Relaxed structures: BeGaAlTe4

Biaxial strain was applied to BeGaAlTe4 in the (001) plane. Positive strain is tensile. The atoms and the rest of the lattice relaxed, so that the only stress is the imposed one.

BeGaAlTe4 (I-4), relaxed in HSE06 (our DFT code):
{"group": "I-4", "cell": {"a": 5.853, "c": 11.78}, "sites": [["Al", "2b", 0, 0, 0.5], ["Be", "2a", 0, 0, 0], ["Ga", "2d", 0, 0.5, 0.75], ["Te", "8g", 0.2225, 0.2524, 0.1263]]}

BeGaAlTe4 (I-4), relaxed in PBEsol+D3(BJ)-ATM+SOC (our DFT code):
{"group": "I-4", "cell": {"a": 5.719, "c": 11.505}, "sites": [["Al", "2b", 0, 0, 0.5], ["Be", "2a", 0, 0, 0], ["Ga", "2d", 0, 0.5, 0.75], ["Te", "8g", 0.2113, 0.2597, 0.1298]]}

BeGaAlTe4 (I-4), relaxed in HISS+SOC (our DFT code):
{"group": "I-4", "cell": {"a": 5.839, "c": 11.729}, "sites": [["Al", "2b", 0, 0, 0.5], ["Be", "2a", 0, 0, 0], ["Ga", "2d", 0, 0.5, 0.75], ["Te", "8g", 0.2243, 0.2516, 0.1265]]}

BeGaAlTe4 (I-4), -0.8% biaxial strain in the (001) plane, relaxed in HSE06 (our DFT code):
{"group": "I-4", "cell": {"a": 5.806, "c": 11.856}, "sites": [["Al", "2b", 0, 0, 0.5], ["Be", "2a", 0, 0, 0], ["Ga", "2d", 0, 0.5, 0.75], ["Te", "8g", 0.2211, 0.2534, 0.1264]]}

BeGaAlTe4 (I-4), -0.8% biaxial strain in the (001) plane, relaxed in PBEsol (GPAW):
{"group": "I-4", "cell": {"a": 5.747, "c": 11.748}, "sites": [["Al", "2b", 0, 0, 0.5], ["Be", "2a", 0, 0, 0], ["Ga", "2d", 0, 0.5, 0.75], ["Te", "8g", 0.2139, 0.2583, 0.1288]]}

BeGaAlTe4 (I-4), -0.8% biaxial strain in the (001) plane, relaxed in r2SCAN (our DFT code):
{"group": "I-4", "cell": {"a": 5.826, "c": 11.878}, "sites": [["Al", "2b", 0, 0, 0.5], ["Be", "2a", 0, 0, 0], ["Ga", "2d", 0, 0.5, 0.75], ["Te", "8g", 0.2223, 0.2532, 0.1266]]}

BeGaAlTe4 (I-4), -0.8% biaxial strain in the (001) plane, relaxed in HISS+SOC (our DFT code):
{"group": "I-4", "cell": {"a": 5.792, "c": 11.806}, "sites": [["Al", "2b", 0, 0, 0.5], ["Be", "2a", 0, 0, 0], ["Ga", "2d", 0, 0.5, 0.75], ["Te", "8g", 0.223, 0.2526, 0.1266]]}

BeGaAlTe4 (I-4), +0.8% biaxial strain in the (001) plane, relaxed in HSE06 (our DFT code):
{"group": "I-4", "cell": {"a": 5.9, "c": 11.703}, "sites": [["Al", "2b", 0, 0, 0.5], ["Be", "2a", 0, 0, 0], ["Ga", "2d", 0, 0.5, 0.75], ["Te", "8g", 0.2239, 0.2514, 0.1262]]}

BeGaAlTe4 (I-4), +0.8% biaxial strain in the (001) plane, relaxed in PBEsol (GPAW):
{"group": "I-4", "cell": {"a": 5.84, "c": 11.584}, "sites": [["Al", "2b", 0, 0, 0.5], ["Be", "2a", 0, 0, 0], ["Ga", "2d", 0, 0.5, 0.75], ["Te", "8g", 0.2166, 0.2563, 0.1287]]}

BeGaAlTe4 (I-4), +0.8% biaxial strain in the (001) plane, relaxed in r2SCAN (our DFT code):
{"group": "I-4", "cell": {"a": 5.92, "c": 11.718}, "sites": [["Al", "2b", 0, 0, 0.5], ["Be", "2a", 0, 0, 0], ["Ga", "2d", 0, 0.5, 0.75], ["Te", "8g", 0.2249, 0.2514, 0.1265]]}

BeGaAlTe4 (I-4), +0.8% biaxial strain in the (001) plane, relaxed in HISS+SOC (our DFT code):
{"group": "I-4", "cell": {"a": 5.885, "c": 11.651}, "sites": [["Al", "2b", 0, 0, 0.5], ["Be", "2a", 0, 0, 0], ["Ga", "2d", 0, 0.5, 0.75], ["Te", "8g", 0.2257, 0.2507, 0.1264]]}

BeGaAlTe4 (I-4), +1.6% biaxial strain in the (001) plane, relaxed in HSE06 (our DFT code):
{"group": "I-4", "cell": {"a": 5.947, "c": 11.625}, "sites": [["Al", "2b", 0, 0, 0.5], ["Be", "2a", 0, 0, 0], ["Ga", "2d", 0, 0.5, 0.75], ["Te", "8g", 0.2254, 0.2504, 0.1261]]}

BeGaAlTe4 (I-4), +1.6% biaxial strain in the (001) plane, relaxed in PBEsol (GPAW):
{"group": "I-4", "cell": {"a": 5.886, "c": 11.5}, "sites": [["Al", "2b", 0, 0, 0.5], ["Be", "2a", 0, 0, 0], ["Ga", "2d", 0, 0.5, 0.75], ["Te", "8g", 0.218, 0.2552, 0.1286]]}

BeGaAlTe4 (I-4), +1.6% biaxial strain in the (001) plane, relaxed in r2SCAN (our DFT code):
{"group": "I-4", "cell": {"a": 5.967, "c": 11.636}, "sites": [["Al", "2b", 0, 0, 0.5], ["Be", "2a", 0, 0, 0], ["Ga", "2d", 0, 0.5, 0.75], ["Te", "8g", 0.2263, 0.2504, 0.1264]]}

BeGaAlTe4 (I-4), +1.6% biaxial strain in the (001) plane, relaxed in PBEsol+D3(BJ)-ATM+SOC (our DFT code):
{"group": "I-4", "cell": {"a": 5.811, "c": 11.332}, "sites": [["Al", "2b", 0, 0, 0.5], ["Be", "2a", 0, 0, 0], ["Ga", "2d", 0, 0.5, 0.75], ["Te", "8g", 0.2139, 0.2579, 0.1298]]}

BeGaAlTe4 (I-4), +1.6% biaxial strain in the (001) plane, relaxed in HISS+SOC (our DFT code):
{"group": "I-4", "cell": {"a": 5.932, "c": 11.572}, "sites": [["Al", "2b", 0, 0, 0.5], ["Be", "2a", 0, 0, 0], ["Ga", "2d", 0, 0.5, 0.75], ["Te", "8g", 0.2271, 0.2497, 0.1263]]}

BeGaAlTe4 (I-4), +1.6% biaxial strain in the (001) plane, other dimensions held, relaxed in HSE06 (our DFT code):
{"group": "I-4", "cell": {"a": 5.947, "c": 11.78}, "sites": [["Al", "2b", 0, 0, 0.5], ["Be", "2a", 0, 0, 0], ["Ga", "2d", 0, 0.5, 0.75], ["Te", "8g", 0.2265, 0.2495, 0.1254]]}

BeGaAlTe4 (I-4), +1.6% biaxial strain in the (001) plane, other dimensions held, relaxed in PBEsol (GPAW):
{"group": "I-4", "cell": {"a": 5.886, "c": 11.667}, "sites": [["Al", "2b", 0, 0, 0.5], ["Be", "2a", 0, 0, 0], ["Ga", "2d", 0, 0.5, 0.75], ["Te", "8g", 0.2192, 0.2543, 0.1278]]}

BeGaAlTe4 (I-4), +1.6% biaxial strain in the (001) plane, other dimensions held, relaxed in r2SCAN (our DFT code):
{"group": "I-4", "cell": {"a": 5.967, "c": 11.798}, "sites": [["Al", "2b", 0, 0, 0.5], ["Be", "2a", 0, 0, 0], ["Ga", "2d", 0, 0.5, 0.75], ["Te", "8g", 0.2274, 0.2497, 0.1257]]}

BeGaAlTe4 (I-4), +1.6% biaxial strain in the (001) plane, other dimensions held, relaxed in HISS+SOC (our DFT code):
{"group": "I-4", "cell": {"a": 5.932, "c": 11.73}, "sites": [["Al", "2b", 0, 0, 0.5], ["Be", "2a", 0, 0, 0], ["Ga", "2d", 0, 0.5, 0.75], ["Te", "8g", 0.2282, 0.2489, 0.1256]]}
